Relaxed structures: P4/mmm NbIr(101) on Fm-3m Al(111)

7 cells of NbIr(101) on 14 of Al(111), with [1-2-1] along [2-31]; the film is strained by +1.6% and −1.4% in the plane and −0.1% along its normal. The learned potential PET-MAD placed the film on the substrate, for up to three pairs of terminations. DFT then relaxed up to 6 Å on each side of the interface, with the rest of the substrate held and the rest of the film rigid, and the same atoms of each slab alone.

The interface (84 Al, 42 Ir and 42 Nb atoms), relaxed in r2SCAN+rVV10:
168
Lattice="-1.4063 7.3076 0 -12.6571 -2.4359 0 0 0 38.4" pbc="T T F"
Al -11.252 -1.633 6.565
Al -12.659 0.803 6.565
Al -9.846 0.803 6.565
Al -7.033 0.803 6.565
Al -4.221 0.803 6.565
Al -1.408 0.803 6.565
Al -11.252 3.239 6.565
Al -8.44 3.239 6.565
Al -5.627 3.239 6.565
Al -2.814 3.239 6.565
Al -9.846 5.675 6.565
Al -7.033 5.675 6.565
Al -4.221 5.675 6.565
Al -1.408 5.675 6.565
Al -12.655 -0.816 8.883
Al -9.843 -0.816 8.883
Al -7.03 -0.816 8.883
Al -11.249 1.62 8.883
Al -8.436 1.62 8.883
Al -5.624 1.62 8.883
Al -2.811 1.62 8.883
Al -12.655 4.056 8.883
Al -9.843 4.056 8.883
Al -7.03 4.056 8.883
Al -4.217 4.056 8.883
Al -1.405 4.056 8.883
Al -5.624 6.492 8.883
Al -2.811 6.492 8.883
Al -11.251 0 11.18
Al -8.438 0 11.18
Al -5.625 0 11.18
Al -2.813 0 11.18
Al 0 0 11.18
Al -12.657 2.436 11.18
Al -9.844 2.436 11.18
Al -7.032 2.436 11.18
Al -4.219 2.436 11.18
Al -1.406 2.436 11.18
Al -11.251 4.872 11.18
Al -8.438 4.872 11.18
Al -5.625 4.872 11.18
Al -2.813 4.872 11.18
Al -11.251 -1.624 13.476
Al -8.438 -1.624 13.476
Al -12.657 0.812 13.476
Al -9.844 0.812 13.476
Al -7.032 0.812 13.476
Al -4.219 0.812 13.476
Al -1.406 0.812 13.476
Al -11.251 3.248 13.476
Al -8.438 3.248 13.476
Al -5.625 3.248 13.476
Al -2.813 3.248 13.476
Al -7.032 5.684 13.476
Al -4.219 5.684 13.476
Al -1.406 5.684 13.476
Al -7.042 -0.778 15.748
Al -12.595 4.026 15.72
Al -2.81 6.45 15.742
Al -12.625 -0.829 15.777
Al -9.842 -0.821 15.774
Al -4.205 -0.769 15.79
Al -11.209 1.617 15.8
Al -5.626 1.638 15.792
Al -2.781 1.612 15.762
Al -8.405 1.689 15.759
Al -1.397 4.038 15.822
Al -9.829 4.092 15.779
Al -7.02 4.085 15.782
Al -4.209 4.058 15.786
Al -8.625 0.196 17.944
Al -13.908 4.633 17.873
Al -4.182 2.319 18.031
Al -8.48 5.013 18.035
Al -5.593 5.004 18.04
Al -5.723 -0.065 18.062
Al -2.642 0.068 18.066
Al -12.637 2.242 18.07
Al -1.305 2.353 18.088
Al -6.829 2.512 18.138
Al -9.709 2.636 18.068
Al -2.931 4.82 18.121
Al -11.22 4.868 18.14
Al -11.275 -0.072 18.15
Ir -10.456 -1.188 20.242
Ir -12.678 0.629 20.179
Ir -5.277 0.931 20.234
Ir -9.727 4.269 20.15
Ir -4.502 6.353 20.247
Nb -7.763 -0.295 20.412
Nb -0.582 0.254 20.378
Nb -2.712 1.918 20.419
Ir -7.6 2.528 20.428
Nb -4.92 3.633 20.393
Ir -2.222 4.705 20.421
Nb -7.083 5.309 20.384
Nb -10.113 1.459 20.451
Nb -12.39 3.436 20.454
Nb -12.003 -0.903 22.577
Nb -4.615 -0.555 22.568
Ir -9.428 0.123 22.624
Ir -2.017 0.471 22.613
Nb -6.779 1.182 22.638
Ir -11.652 1.887 22.615
Ir -4.219 2.215 22.636
Nb -1.554 3.254 22.635
Ir -6.428 3.948 22.634
Nb -11.233 4.675 22.629
Nb -3.795 5.013 22.626
Ir -8.641 5.67 22.631
Ir -1.21 6.067 22.648
Nb -9.04 2.933 22.68
Nb -8.832 -1.372 24.916
Ir -6.221 -0.328 24.916
Nb -11.042 0.368 24.916
Nb -3.609 0.716 24.916
Ir -8.43 1.412 24.916
Ir -0.997 1.76 24.916
Nb -13.252 2.108 24.916
Nb -5.819 2.456 24.916
Ir -10.64 3.152 24.916
Ir -3.207 3.5 24.916
Nb -8.029 4.196 24.916
Ir -12.851 4.892 24.916
Ir -5.417 5.24 24.916
Nb -2.805 6.284 24.916
Ir -10.378 -1.062 27.208
Nb -7.767 -0.018 27.208
Nb -0.333 0.33 27.208
Ir -12.588 0.678 27.208
Ir -5.155 1.026 27.208
Nb -9.977 1.722 27.208
Nb -2.543 2.07 27.208
Ir -7.365 2.766 27.208
Nb -12.187 3.462 27.208
Nb -4.753 3.81 27.208
Ir -9.575 4.506 27.208
Ir -2.141 4.854 27.208
Nb -6.963 5.55 27.208
Ir -4.351 6.594 27.208
Nb -11.903 -0.73 29.461
Nb -4.469 -0.382 29.461
Nb -6.679 1.358 29.461
Nb -8.889 3.098 29.461
Nb -1.456 3.446 29.461
Nb -11.099 4.838 29.461
Nb -3.666 5.186 29.461
Ir -9.32 0.28 29.603
Ir -1.887 0.628 29.603
Ir -11.53 2.02 29.603
Ir -4.096 2.368 29.603
Ir -13.74 3.76 29.603
Ir -6.306 4.108 29.603
Ir -8.516 5.847 29.603
Ir -10.687 -1.456 31.712
Ir -12.897 0.284 31.712
Ir -5.464 0.632 31.712
Ir -7.673 2.372 31.712
Ir -9.883 4.112 31.712
Ir -2.45 4.46 31.712
Ir -4.66 6.2 31.712
Nb -8.083 -0.417 31.844
Nb -0.649 -0.069 31.844
Nb -10.293 1.323 31.844
Nb -2.859 1.671 31.844
Nb -12.503 3.063 31.844
Nb -5.069 3.411 31.844
Nb -7.279 5.15 31.844

The strained slab of P4/mmm NbIr(101) alone (42 Ir and 42 Nb atoms), relaxed in r2SCAN+rVV10:
84
Lattice="-1.4063 7.3076 0 -12.6571 -2.4359 0 0 0 25.6" pbc="T T F"
Nb -10.544 0.973 6.926
Nb -3.163 1.349 6.927
Nb -8.423 -0.718 6.952
Nb -12.714 2.689 6.974
Nb -5.276 3.032 6.95
Nb -7.543 4.805 6.981
Nb -2.379 6.926 6.975
Ir -11.024 -1.861 7.171
Ir -5.791 0.237 7.172
Ir -7.952 2.032 7.197
Ir -0.543 2.352 7.183
Ir -10.165 3.771 7.195
Ir -2.717 4.134 7.202
Ir -4.979 5.814 7.18
Ir -9.377 0.231 9.231
Ir -1.952 0.573 9.225
Ir -11.583 1.962 9.229
Ir -4.147 2.317 9.233
Ir -13.811 3.69 9.213
Ir -6.369 4.04 9.218
Ir -8.588 5.783 9.214
Nb -11.981 -0.83 9.404
Nb -4.562 -0.472 9.402
Nb -6.751 1.248 9.412
Nb -8.983 2.996 9.423
Nb -1.534 3.336 9.42
Nb -11.206 4.752 9.409
Nb -3.772 5.094 9.418
Nb -8.731 -1.234 11.635
Ir -6.119 -0.19 11.635
Nb -10.941 0.506 11.635
Nb -3.508 0.854 11.635
Ir -8.329 1.55 11.635
Ir -0.896 1.898 11.635
Nb -13.151 2.246 11.635
Nb -5.718 2.594 11.635
Ir -10.539 3.29 11.635
Ir -3.106 3.638 11.635
Nb -7.928 4.334 11.635
Ir -12.749 5.029 11.635
Ir -5.316 5.378 11.635
Nb -2.704 6.421 11.635
Ir -10.277 -0.924 13.928
Nb -7.665 0.119 13.928
Nb -0.232 0.468 13.928
Ir -12.487 0.815 13.928
Ir -5.054 1.163 13.928
Nb -9.876 1.859 13.928
Nb -2.442 2.207 13.928
Ir -7.264 2.903 13.928
Nb -12.085 3.599 13.928
Nb -4.652 3.947 13.928
Ir -9.474 4.643 13.928
Ir -2.04 4.991 13.928
Nb -6.862 5.687 13.928
Ir -4.25 6.731 13.928
Nb -11.802 -0.593 16.18
Nb -4.368 -0.245 16.18
Nb -6.578 1.495 16.18
Nb -8.788 3.235 16.18
Nb -1.355 3.583 16.18
Nb -10.998 4.975 16.18
Nb -3.565 5.323 16.18
Ir -7.009 -1.323 16.322
Ir -9.219 0.417 16.322
Ir -1.785 0.765 16.322
Ir -11.429 2.157 16.322
Ir -3.995 2.505 16.322
Ir -13.639 3.897 16.322
Ir -6.205 4.245 16.322
Ir -10.586 -1.318 18.431
Ir -12.796 0.421 18.431
Ir -5.362 0.769 18.431
Ir -7.572 2.509 18.431
Ir -9.782 4.249 18.431
Ir -2.349 4.597 18.431
Ir -4.559 6.337 18.431
Nb -7.982 -0.28 18.564
Nb -0.548 0.068 18.564
Nb -10.192 1.46 18.564
Nb -2.758 1.808 18.564
Nb -12.402 3.2 18.564
Nb -4.968 3.548 18.564
Nb -7.178 5.288 18.564
